Relaxed structures from a DFT study of Zr in place of Hf at the 180° domain wall on (010) in polar orthorhombic (Pca21) HfO2

They can include metastable forms and reference structures, such as a clean host or a free molecule. Learned potentials proposed many of the starting structures, and made any amorphous part.

The defect with the wall at one place (Hf55O112Zr), relaxed in r2SCAN+rVV10:
168
Lattice="5.0433 5.2312 0 -5.0433 5.2312 0 0.0001 0.0002 35.0619" pbc="T T T"
O -1.273 1.369 0.231
O -3.794 6.48 0.231
O 1.249 6.48 0.231
O -1.273 6.6 0.231
Hf 0.027 2.797 1.156
Hf -2.495 5.052 1.157
Hf 2.548 5.052 1.156
Hf 0.027 8.028 1.157
O -3.142 3.282 2.113
O 1.901 3.282 2.113
O -0.62 4.567 2.113
O -0.62 9.799 2.113
O -0.611 1.949 2.888
O -3.133 5.9 2.888
O 1.911 5.9 2.888
O -0.611 7.18 2.888
Hf 0.046 0.177 3.844
Hf 0.046 5.408 3.844
Hf -2.475 7.672 3.844
Hf 2.568 7.672 3.844
O -1.217 3.855 4.791
O -3.739 3.994 4.791
O 1.305 3.994 4.791
O -1.217 9.086 4.791
O 1.305 1.378 5.22
O -1.217 6.47 5.22
O 3.826 6.471 5.22
O 1.305 6.609 5.22
Hf 0.047 2.792 6.166
Hf -2.475 5.056 6.166
Hf 2.568 5.056 6.166
Hf 0.047 8.023 6.166
O -3.132 3.284 7.123
O 1.912 3.284 7.123
O -0.61 4.564 7.123
O -0.61 9.796 7.123
O -0.618 1.952 7.897
O -3.14 5.897 7.897
O 1.903 5.897 7.897
O -0.618 7.183 7.897
Hf 0.029 0.181 8.853
Hf 0.029 5.412 8.853
Hf -2.492 7.667 8.853
Hf 2.551 7.668 8.853
O 1.252 3.864 9.779
O -1.27 3.984 9.78
O 3.774 3.984 9.78
O 1.252 9.096 9.78
O 1.281 1.368 10.233
O -1.241 6.48 10.233
O 3.803 6.48 10.233
O 1.281 6.599 10.233
Hf -0.018 2.796 11.159
Hf -2.54 5.052 11.159
Hf 2.504 5.052 11.159
Hf -0.018 8.027 11.159
O -1.89 3.283 12.117
O 3.153 3.283 12.118
O 0.632 4.565 12.117
O 0.632 9.797 12.118
O 0.621 1.948 12.889
O -1.9 5.9 12.889
O 3.143 5.9 12.888
O 0.621 7.179 12.889
Hf -0.038 0.176 13.845
Hf -0.039 5.407 13.846
Hf -2.56 7.673 13.845
Hf 2.483 7.673 13.845
O 1.225 3.85 14.8
O -1.297 3.998 14.8
O 3.746 3.998 14.8
O 1.225 9.081 14.8
O -1.296 1.385 15.218
O -3.818 6.463 15.218
O 1.225 6.463 15.218
O -1.296 6.617 15.219
Hf -0.034 2.788 16.173
Hf -2.556 5.06 16.173
Hf 2.488 5.06 16.173
Hf -0.034 8.02 16.173
O -1.872 3.302 17.151
O 3.171 3.302 17.151
O 0.65 4.546 17.151
O 0.649 9.778 17.151
O 0.647 1.932 17.882
O -1.874 5.917 17.881
O 3.169 5.916 17.882
O 0.648 7.163 17.88
Hf -0.037 0.172 18.86
Hf -0.036 5.404 18.857
Hf -2.559 7.677 18.858
Hf 2.485 7.676 18.858
O 1.224 3.844 19.821
O -1.298 4.005 19.819
O 3.745 4.004 19.821
O 1.224 9.075 19.817
O -1.299 1.39 20.23
O -3.82 6.459 20.229
O 1.222 6.46 20.228
O -1.299 6.622 20.229
Hf -0.038 2.789 21.19
Hf -2.554 5.062 21.188
Hf 2.482 5.061 21.19
Hf -0.036 8.017 21.188
O -1.872 3.305 22.172
O 3.177 3.31 22.176
O 0.646 4.551 22.168
O 0.655 9.779 22.16
O 0.653 1.94 22.895
O -1.878 5.92 22.898
O 3.155 5.924 22.897
O 0.642 7.167 22.9
Zr -0.036 0.166 23.874
Hf -0.04 5.404 23.878
Hf -2.56 7.68 23.88
Hf 2.481 7.677 23.879
O 1.218 3.845 24.84
O -1.302 4.008 24.842
O 3.735 4.001 24.851
O 1.224 9.066 24.852
O 1.217 6.457 25.248
O -1.302 6.62 25.249
O -1.308 1.395 25.255
O -3.82 6.466 25.256
Hf -0.041 2.789 26.212
Hf -2.562 5.061 26.215
Hf 2.478 5.063 26.214
Hf -0.043 8.016 26.216
O -1.877 3.304 27.193
O 3.164 3.302 27.194
O 0.642 4.548 27.191
O 0.642 9.779 27.191
O 0.643 1.932 27.922
O -1.876 5.919 27.921
O 3.166 5.918 27.921
O 0.646 7.162 27.921
Hf -0.039 0.173 28.899
Hf -0.039 5.404 28.9
Hf -2.561 7.676 28.9
Hf 2.484 7.677 28.899
O 1.221 3.849 29.854
O -1.3 4.002 29.855
O 3.743 4.002 29.855
O 1.222 9.079 29.854
O -1.301 1.384 30.272
O -3.823 6.466 30.273
O 1.221 6.466 30.273
O -1.301 6.614 30.272
Hf -0.042 2.792 31.227
Hf -2.564 5.058 31.226
Hf 2.479 5.058 31.227
Hf -0.042 8.023 31.226
O -1.904 3.285 32.184
O 3.139 3.285 32.184
O 0.618 4.564 32.184
O 0.618 9.795 32.184
O 0.628 1.951 32.956
O -1.893 5.899 32.955
O 3.15 5.899 32.955
O 0.628 7.182 32.955
Hf -0.021 0.181 33.913
Hf -0.021 5.413 33.913
Hf -2.542 7.668 33.913
Hf 2.501 7.668 33.913
O -1.243 3.865 34.839
O -3.765 3.984 34.839
O 1.278 3.984 34.839
O -1.243 9.096 34.839

The defect with the wall at one place (Hf55O112Zr), relaxed in r2SCAN+rVV10:
168
Lattice="5.0433 5.2312 0 -5.0433 5.2312 0 0.0001 0.0002 35.0619" pbc="T T T"
O -1.22 1.367 0.225
O -3.742 6.479 0.225
O 1.301 6.479 0.225
O -1.22 6.599 0.225
Hf 0.079 2.795 1.15
Hf -2.443 5.051 1.151
Hf 2.6 5.051 1.15
Hf 0.079 8.027 1.15
O -3.092 3.282 2.109
O 1.951 3.282 2.109
O -0.571 4.565 2.109
O -0.571 9.796 2.109
O -0.561 1.947 2.88
O -3.082 5.899 2.88
O 1.961 5.899 2.88
O -0.56 7.178 2.88
Hf 0.099 0.175 3.837
Hf 0.099 5.406 3.837
Hf -2.422 7.672 3.837
Hf 2.621 7.672 3.837
O -1.164 3.849 4.791
O -3.685 3.997 4.791
O 1.358 3.997 4.792
O -1.164 9.08 4.791
O -1.164 1.231 5.209
O -1.165 6.462 5.209
O -3.686 6.615 5.209
O 1.357 6.615 5.209
Hf 0.096 2.787 6.163
Hf -2.427 5.059 6.164
Hf 2.618 5.059 6.164
Hf 0.096 8.019 6.164
O -3.109 3.3 7.141
O 1.934 3.3 7.141
O -0.588 4.545 7.142
O -0.587 9.777 7.141
O -0.586 1.931 7.872
O -3.108 5.915 7.872
O 1.935 5.916 7.872
O -0.587 7.162 7.871
Hf 0.097 0.171 8.85
Hf 0.097 5.402 8.848
Hf -2.425 7.675 8.849
Hf 2.62 7.676 8.849
O -1.163 3.843 9.811
O -3.684 4.003 9.811
O 1.358 4.004 9.809
O -1.164 9.073 9.808
O -1.163 1.227 10.219
O -1.162 6.458 10.219
O -3.684 6.62 10.22
O 1.359 6.621 10.219
Hf 0.099 2.788 11.181
Hf -2.422 5.06 11.18
Hf 2.615 5.061 11.179
Hf 0.097 8.015 11.178
O -3.116 3.309 12.167
O 1.934 3.304 12.162
O -0.584 4.55 12.158
O -0.594 9.777 12.15
O -0.593 1.938 12.885
O -3.094 5.923 12.887
O 1.938 5.919 12.889
O -0.581 7.167 12.891
Zr 0.096 0.164 13.864
Hf 0.101 5.402 13.868
Hf -2.421 7.676 13.87
Hf 2.62 7.678 13.871
O -1.157 3.843 14.829
O -3.675 4 14.842
O 1.363 4.006 14.832
O -1.163 9.064 14.843
O -1.163 1.233 15.246
O -1.157 6.456 15.239
O -3.675 6.624 15.245
O 1.363 6.618 15.24
Hf 0.102 2.787 16.203
Hf -2.418 5.061 16.205
Hf 2.623 5.059 16.205
Hf 0.104 8.014 16.207
O -3.102 3.3 17.184
O 1.938 3.303 17.184
O -0.581 4.547 17.181
O -0.581 9.778 17.181
O -0.582 1.931 17.912
O -3.105 5.917 17.912
O 1.937 5.917 17.912
O -0.586 7.16 17.912
Hf 0.101 0.172 18.889
Hf 0.1 5.402 18.891
Hf -2.422 7.675 18.89
Hf 2.623 7.675 18.891
O -1.159 3.847 19.845
O -3.681 4 19.845
O 1.362 4 19.846
O -1.16 9.078 19.845
O -1.158 1.233 20.264
O -1.159 6.465 20.264
O -3.68 6.614 20.264
O 1.363 6.613 20.263
Hf 0.104 2.79 21.218
Hf -2.418 5.057 21.218
Hf 2.626 5.057 21.218
Hf 0.104 8.021 21.217
O -3.078 3.284 22.175
O 1.966 3.284 22.175
O -0.557 4.563 22.176
O -0.556 9.794 22.175
O -0.567 1.95 22.947
O -3.088 5.898 22.947
O 1.955 5.898 22.947
O -0.566 7.181 22.947
Hf 0.082 0.18 23.904
Hf 0.082 5.412 23.904
Hf -2.439 7.667 23.905
Hf 2.604 7.667 23.905
O 1.304 3.864 24.83
O -1.217 3.983 24.831
O 3.826 3.983 24.831
O 1.304 9.095 24.83
O -1.188 1.248 25.285
O -1.188 6.479 25.285
O -3.709 6.599 25.285
O 1.334 6.599 25.285
Hf 0.034 2.796 26.21
Hf -2.488 5.051 26.21
Hf 2.556 5.051 26.21
Hf 0.034 8.027 26.21
O -1.84 3.281 27.167
O -4.362 4.566 27.167
O 0.681 4.566 27.167
O -1.84 8.512 27.167
O 0.672 1.948 27.941
O -1.85 5.899 27.941
O 3.194 5.899 27.941
O 0.672 7.179 27.941
Hf 0.015 0.176 28.897
Hf 0.015 5.407 28.897
Hf -2.507 7.671 28.897
Hf 2.536 7.671 28.897
O 1.278 3.854 29.845
O -1.244 3.993 29.845
O 3.8 3.993 29.845
O 1.278 9.085 29.845
O -1.244 1.377 30.273
O -3.765 6.47 30.273
O 1.278 6.47 30.273
O -1.244 6.609 30.273
Hf 0.014 2.792 31.22
Hf -2.507 5.056 31.22
Hf 2.536 5.056 31.22
Hf 0.014 8.023 31.22
O -1.851 3.283 32.176
O -4.372 4.564 32.176
O 0.671 4.564 32.176
O -1.85 8.514 32.176
O 0.68 1.951 32.951
O -1.842 5.896 32.951
O 3.201 5.896 32.95
O 0.679 7.182 32.951
Hf 0.032 0.18 33.907
Hf 0.032 5.412 33.907
Hf -2.49 7.667 33.907
Hf 2.553 7.667 33.907
O -1.191 3.864 34.833
O -3.713 3.983 34.833
O 1.331 3.983 34.833
O -1.191 9.095 34.833

The defect with the wall at one place (Hf55O112Zr), relaxed in r2SCAN+rVV10:
168
Lattice="5.0433 5.2312 0 -5.0433 5.2312 0 0.0001 0.0002 35.0619" pbc="T T T"
O -1.272 1.367 0.23
O -3.793 6.478 0.23
O 1.25 6.478 0.23
O -1.271 6.598 0.23
Hf 0.028 2.795 1.155
Hf 2.55 5.05 1.155
Hf -2.494 5.05 1.155
Hf 0.028 8.026 1.155
O -3.141 3.28 2.111
O 1.902 3.28 2.111
O -0.619 4.566 2.111
O -0.619 9.797 2.111
O -0.61 1.948 2.886
O -3.131 5.898 2.886
O 1.912 5.898 2.886
O -0.61 7.179 2.886
Hf 0.047 0.175 3.842
Hf 0.047 5.406 3.842
Hf -2.475 7.67 3.842
Hf 2.569 7.67 3.842
O -1.216 3.853 4.789
O -3.738 3.992 4.789
O 1.305 3.992 4.789
O -1.216 9.085 4.789
O 1.305 1.376 5.218
O -1.216 6.469 5.218
O 3.827 6.469 5.218
O 1.305 6.608 5.218
Hf 0.047 2.791 6.164
Hf -2.474 5.055 6.164
Hf 2.569 5.055 6.165
Hf 0.047 8.022 6.164
O -3.131 3.282 7.121
O 1.912 3.282 7.121
O -0.61 4.563 7.121
O -0.61 9.794 7.12
O -0.618 1.95 7.895
O -3.14 5.895 7.895
O 1.904 5.895 7.895
O -0.618 7.181 7.895
Hf 0.029 0.18 8.851
Hf 0.029 5.41 8.851
Hf -2.492 7.666 8.851
Hf 2.551 7.666 8.851
O 1.252 3.863 9.777
O -1.27 3.982 9.777
O 3.774 3.982 9.777
O 1.252 9.094 9.777
O 1.281 1.367 10.231
O -1.241 6.479 10.231
O 3.803 6.479 10.231
O 1.281 6.598 10.232
Hf -0.018 2.795 11.157
Hf -2.54 5.051 11.157
Hf 2.504 5.051 11.157
Hf -0.018 8.026 11.157
O -1.891 3.281 12.115
O 3.153 3.281 12.115
O 0.631 4.564 12.115
O 0.631 9.796 12.116
O 0.62 1.946 12.887
O -1.9 5.899 12.887
O 3.142 5.898 12.887
O 0.621 7.177 12.886
Hf -0.038 0.173 13.845
Hf -0.039 5.405 13.843
Hf -2.562 7.671 13.844
Hf 2.483 7.671 13.844
O 1.225 3.849 14.799
O -1.297 3.997 14.798
O 3.746 3.996 14.8
O 1.225 9.08 14.796
O -1.297 1.383 15.218
O -3.818 6.462 15.217
O 1.224 6.463 15.216
O -1.297 6.616 15.217
Hf -0.037 2.789 16.171
Hf -2.553 5.059 16.171
Hf 2.484 5.059 16.172
Hf -0.035 8.016 16.17
O 0.644 4.551 17.148
O 0.654 9.778 17.14
O -1.873 3.302 17.153
O 3.176 3.307 17.158
O 0.65 1.94 17.879
O -1.881 5.917 17.883
O 3.151 5.921 17.881
O 0.639 7.168 17.885
Zr -0.037 0.165 18.856
Hf -0.042 5.402 18.86
Hf -2.561 7.678 18.863
Hf 2.48 7.676 18.862
O 1.217 3.843 19.823
O -1.304 4.006 19.824
O 3.735 4 19.834
O 1.223 9.065 19.835
O -1.309 1.394 20.238
O -3.821 6.464 20.238
O 1.216 6.455 20.231
O -1.303 6.619 20.232
Hf -0.042 2.787 21.195
Hf -2.563 5.06 21.198
Hf 2.478 5.062 21.197
Hf -0.043 8.014 21.198
O -1.876 3.304 22.177
O 3.166 3.302 22.179
O 0.644 4.545 22.175
O 0.644 9.776 22.176
O 0.643 1.93 22.903
O -1.876 5.918 22.902
O 3.166 5.917 22.903
O 0.646 7.16 22.903
Hf -0.042 0.171 23.881
Hf -0.041 5.401 23.882
Hf -2.564 7.676 23.882
Hf 2.481 7.676 23.882
O 1.218 3.842 24.843
O -1.303 4.005 24.844
O 3.74 4.005 24.844
O 1.219 9.073 24.843
O -1.303 1.389 25.252
O -3.825 6.457 25.252
O 1.219 6.457 25.252
O -1.303 6.62 25.252
Hf -0.041 2.786 26.213
Hf -2.563 5.06 26.213
Hf 2.481 5.06 26.214
Hf -0.041 8.018 26.213
O -1.878 3.3 27.191
O 3.165 3.3 27.191
O 0.643 4.546 27.191
O 0.643 9.777 27.191
O 0.645 1.93 27.921
O -1.876 5.916 27.921
O 3.167 5.916 27.92
O 0.645 7.161 27.92
Hf -0.038 0.172 28.898
Hf -0.038 5.403 28.898
Hf -2.559 7.675 28.898
Hf 2.484 7.675 28.898
O 1.223 3.846 29.853
O -1.299 4 29.853
O 3.744 4 29.853
O 1.223 9.078 29.853
O -1.3 1.382 30.271
O -3.822 6.464 30.271
O 1.222 6.464 30.271
O -1.3 6.613 30.271
Hf -0.041 2.79 31.225
Hf -2.563 5.056 31.225
Hf 2.48 5.056 31.225
Hf -0.041 8.021 31.225
O -1.903 3.284 32.183
O 3.14 3.284 32.182
O 0.619 4.562 32.183
O 0.619 9.793 32.183
O 0.629 1.949 32.954
O -1.892 5.897 32.954
O 3.151 5.897 32.954
O 0.629 7.18 32.954
Hf -0.02 0.179 33.912
Hf -0.02 5.411 33.912
Hf -2.541 7.666 33.911
Hf 2.502 7.666 33.911
O -1.242 3.863 34.837
O -3.764 3.982 34.837
O 1.28 3.982 34.837
O -1.242 9.095 34.837

The defect with the wall at one place (Hf55O112Zr), relaxed in r2SCAN+rVV10:
168
Lattice="5.0433 5.2312 0 -5.0433 5.2312 0 0.0001 0.0002 35.0619" pbc="T T T"
O -1.272 1.367 0.23
O -3.793 6.479 0.23
O 1.25 6.479 0.23
O -1.272 6.598 0.23
Hf 0.028 2.795 1.155
Hf -2.494 5.051 1.155
Hf 2.55 5.051 1.155
Hf 0.028 8.026 1.155
O -3.143 3.281 2.113
O 1.9 3.281 2.114
O -0.621 4.564 2.113
O -0.621 9.796 2.113
O -0.611 1.947 2.885
O -3.132 5.899 2.885
O 1.911 5.899 2.885
O -0.611 7.178 2.885
Hf 0.049 0.174 3.842
Hf 0.049 5.405 3.842
Hf -2.472 7.671 3.842
Hf 2.571 7.671 3.842
O -1.214 3.849 4.796
O -3.735 3.996 4.796
O 1.308 3.996 4.796
O -1.214 9.08 4.795
O 1.307 1.383 5.215
O -1.214 6.462 5.215
O 3.829 6.462 5.215
O 1.307 6.614 5.215
Hf 0.046 2.787 6.168
Hf -2.475 5.058 6.168
Hf 2.568 5.058 6.168
Hf 0.046 8.018 6.168
O -3.156 3.298 7.144
O 1.888 3.298 7.144
O -0.634 4.547 7.144
O -0.634 9.778 7.144
O -0.634 1.932 7.879
O -3.155 5.913 7.879
O 1.888 5.913 7.879
O -0.634 7.163 7.879
Hf 0.047 0.172 8.854
Hf 0.047 5.403 8.854
Hf -2.475 7.674 8.854
Hf 2.568 7.674 8.854
O -1.214 3.847 9.808
O -3.736 3.998 9.808
O 1.308 3.998 9.808
O -1.214 9.078 9.809
O 1.309 1.381 10.227
O -1.213 6.464 10.227
O 3.83 6.464 10.227
O 1.309 6.612 10.227
Hf 0.049 2.789 11.181
Hf -2.472 5.056 11.181
Hf 2.572 5.055 11.181
Hf 0.05 8.021 11.181
O -3.131 3.282 12.138
O 1.911 3.283 12.139
O -0.61 4.562 12.138
O -0.61 9.793 12.139
O -0.62 1.948 12.91
O -3.142 5.897 12.91
O 1.901 5.896 12.909
O -0.62 7.179 12.909
Hf 0.03 0.178 13.87
Hf 0.03 5.41 13.867
Hf -2.493 7.666 13.868
Hf 2.551 7.666 13.867
O 1.252 3.864 14.795
O -1.269 3.982 14.794
O 3.773 3.981 14.796
O 1.253 9.094 14.792
O 1.282 1.367 15.248
O -1.24 6.479 15.248
O 3.803 6.478 15.249
O 1.281 6.598 15.247
Hf -0.019 2.797 16.174
Hf -2.536 5.05 16.174
Hf 2.502 5.05 16.175
Hf -0.018 8.024 16.172
O -1.889 3.284 17.136
O 3.159 3.288 17.141
O 0.628 4.569 17.131
O 0.636 9.797 17.122
O 0.625 1.956 17.903
O -1.906 5.901 17.907
O 3.126 5.904 17.905
O 0.614 7.184 17.908
Zr -0.036 0.169 18.86
Hf -0.042 5.406 18.864
Hf -2.562 7.675 18.867
Hf 2.48 7.672 18.866
O 1.219 3.851 19.82
O -1.301 3.999 19.821
O 3.737 3.993 19.831
O 1.225 9.072 19.832
O -1.306 1.389 20.244
O -3.818 6.469 20.245
O 1.219 6.46 20.238
O -1.299 6.614 20.238
Hf -0.039 2.788 21.195
Hf -2.56 5.059 21.197
Hf 2.481 5.061 21.197
Hf -0.041 8.016 21.198
O -1.876 3.302 22.176
O 3.165 3.301 22.178
O 0.643 4.547 22.174
O 0.643 9.778 22.174
O 0.641 1.932 22.905
O -1.879 5.916 22.905
O 3.163 5.916 22.905
O 0.643 7.162 22.905
Hf -0.042 0.171 23.881
Hf -0.041 5.402 23.883
Hf -2.564 7.676 23.882
Hf 2.481 7.676 23.882
O 1.219 3.843 24.843
O -1.303 4.004 24.843
O 3.741 4.004 24.844
O 1.219 9.074 24.843
O -1.303 1.389 25.252
O -3.825 6.458 25.253
O 1.219 6.458 25.252
O -1.303 6.619 25.252
Hf -0.041 2.787 26.213
Hf -2.563 5.06 26.213
Hf 2.481 5.06 26.213
Hf -0.041 8.018 26.213
O -1.879 3.3 27.19
O 3.164 3.3 27.19
O 0.643 4.546 27.19
O 0.643 9.777 27.19
O 0.645 1.931 27.921
O -1.877 5.916 27.921
O 3.166 5.916 27.921
O 0.645 7.162 27.92
Hf -0.038 0.172 28.898
Hf -0.038 5.403 28.898
Hf -2.56 7.675 28.898
Hf 2.484 7.675 28.898
O 1.223 3.847 29.853
O -1.299 4 29.853
O 3.744 4 29.853
O 1.222 9.078 29.853
O -1.3 1.382 30.271
O -3.822 6.464 30.271
O 1.221 6.465 30.271
O -1.3 6.613 30.271
Hf -0.041 2.79 31.225
Hf -2.563 5.056 31.225
Hf 2.48 5.056 31.225
Hf -0.041 8.021 31.225
O -1.903 3.284 32.183
O 3.14 3.284 32.183
O 0.619 4.562 32.183
O 0.619 9.794 32.183
O 0.629 1.949 32.954
O -1.892 5.897 32.954
O 3.151 5.897 32.954
O 0.629 7.18 32.954
Hf -0.02 0.179 33.912
Hf -0.02 5.411 33.912
Hf -2.541 7.666 33.911
Hf 2.502 7.666 33.912
O -1.242 3.863 34.838
O -3.764 3.983 34.838
O 1.28 3.983 34.838
O -1.242 9.094 34.838

The defect with the wall at one place (Hf55O112Zr), relaxed in r2SCAN+rVV10:
168
Lattice="5.0433 5.2312 0 -5.0433 5.2312 0 0.0001 0.0002 35.0619" pbc="T T T"
O -1.219 1.367 0.225
O -3.74 6.479 0.225
O 1.303 6.479 0.225
O -1.219 6.598 0.225
Hf 0.081 2.795 1.151
Hf -2.441 5.051 1.151
Hf 2.602 5.051 1.151
Hf 0.08 8.026 1.151
O -3.091 3.282 2.11
O 1.953 3.282 2.11
O -0.569 4.564 2.11
O -0.569 9.796 2.11
O -0.558 1.947 2.881
O -3.08 5.899 2.881
O 1.963 5.899 2.881
O -0.558 7.178 2.881
Hf 0.101 0.174 3.838
Hf 0.102 5.405 3.838
Hf -2.42 7.672 3.838
Hf 2.623 7.672 3.838
O -1.161 3.849 4.792
O -3.683 3.997 4.792
O 1.36 3.997 4.792
O -1.161 9.08 4.792
O -1.162 1.231 5.211
O -1.162 6.462 5.21
O -3.684 6.615 5.21
O 1.359 6.615 5.21
Hf 0.098 2.787 6.165
Hf -2.424 5.059 6.165
Hf 2.619 5.059 6.165
Hf 0.098 8.018 6.165
O -3.107 3.3 7.143
O 1.936 3.3 7.143
O -0.585 4.546 7.143
O -0.585 9.777 7.143
O -0.584 1.931 7.873
O -3.105 5.915 7.873
O 1.938 5.915 7.873
O -0.583 7.162 7.873
Hf 0.1 0.171 8.85
Hf 0.1 5.402 8.85
Hf -2.421 7.675 8.85
Hf 2.622 7.675 8.85
O -1.16 3.842 9.811
O -3.682 4.004 9.811
O 1.361 4.004 9.811
O -1.16 9.074 9.811
O -1.16 1.227 10.221
O -1.16 6.458 10.221
O -3.681 6.619 10.221
O 1.362 6.62 10.221
Hf 0.1 2.786 11.181
Hf -2.422 5.06 11.181
Hf 2.622 5.06 11.182
Hf 0.1 8.018 11.181
O -3.106 3.3 12.159
O 1.937 3.3 12.158
O -0.585 4.546 12.159
O -0.584 9.778 12.158
O -0.585 1.93 12.889
O -3.108 5.915 12.889
O 1.935 5.916 12.889
O -0.587 7.161 12.888
Hf 0.097 0.171 13.868
Hf 0.096 5.404 13.865
Hf -2.425 7.674 13.867
Hf 2.619 7.675 13.867
O -1.164 3.847 14.822
O -3.685 3.999 14.823
O 1.357 3.999 14.821
O -1.165 9.078 14.819
O -1.163 1.234 15.24
O -1.162 6.466 15.239
O -3.684 6.613 15.241
O 1.359 6.613 15.24
Hf 0.102 2.792 16.194
Hf -2.419 5.056 16.195
Hf 2.618 5.057 16.193
Hf 0.1 8.019 16.193
O -0.565 9.796 17.142
O -3.087 3.29 17.159
O 1.962 3.286 17.154
O -0.557 4.567 17.15
O -0.574 1.96 17.922
O -3.076 5.904 17.924
O 1.956 5.898 17.925
O -0.563 7.186 17.927
Zr 0.077 0.176 18.88
Hf 0.081 5.411 18.885
Hf -2.44 7.668 18.886
Hf 2.6 7.668 18.887
O 1.303 3.865 19.811
O -1.217 3.983 19.811
O 3.822 3.976 19.82
O 1.31 9.086 19.826
O -1.192 1.254 20.271
O -1.187 6.478 20.265
O -3.704 6.604 20.271
O 1.332 6.594 20.266
Hf 0.035 2.796 21.193
Hf -2.487 5.051 21.194
Hf 2.554 5.051 21.196
Hf 0.034 8.023 21.197
O -1.835 3.284 22.154
O -4.36 4.564 22.153
O 0.685 4.565 22.153
O -1.838 8.514 22.156
O 0.673 1.947 22.924
O -1.847 5.9 22.924
O 3.195 5.9 22.924
O 0.675 7.177 22.925
Hf 0.013 0.174 23.881
Hf 0.014 5.405 23.882
Hf -2.509 7.671 23.881
Hf 2.536 7.672 23.881
O 1.276 3.849 24.835
O -1.245 3.997 24.836
O 3.798 3.997 24.836
O 1.276 9.08 24.835
O -1.245 1.384 25.254
O -3.767 6.463 25.255
O 1.277 6.463 25.255
O -1.244 6.614 25.254
Hf 0.017 2.787 26.208
Hf -2.505 5.059 26.208
Hf 2.538 5.059 26.208
Hf 0.017 8.019 26.208
O -1.825 3.298 27.184
O -4.346 4.548 27.184
O 0.697 4.548 27.184
O -1.825 8.53 27.184
O 0.697 1.932 27.919
O -1.825 5.914 27.919
O 3.218 5.914 27.918
O 0.696 7.163 27.918
Hf 0.016 0.172 28.894
Hf 0.016 5.403 28.894
Hf -2.505 7.674 28.894
Hf 2.538 7.674 28.894
O 1.277 3.847 29.848
O -1.245 3.999 29.848
O 3.799 3.999 29.848
O 1.277 9.079 29.848
O -1.246 1.381 30.267
O -3.767 6.465 30.267
O 1.276 6.465 30.267
O -1.246 6.613 30.267
Hf 0.013 2.79 31.221
Hf -2.509 5.056 31.22
Hf 2.534 5.056 31.22
Hf 0.013 8.021 31.221
O -1.849 3.284 32.178
O -4.371 4.563 32.178
O 0.673 4.563 32.178
O -1.849 8.515 32.178
O 0.683 1.949 32.949
O -1.839 5.897 32.95
O 3.204 5.897 32.949
O 0.682 7.18 32.95
Hf 0.033 0.18 33.907
Hf 0.033 5.411 33.907
Hf -2.488 7.667 33.907
Hf 2.555 7.667 33.907
O -1.189 3.864 34.834
O -3.711 3.983 34.834
O 1.332 3.983 34.834
O -1.189 9.095 34.834
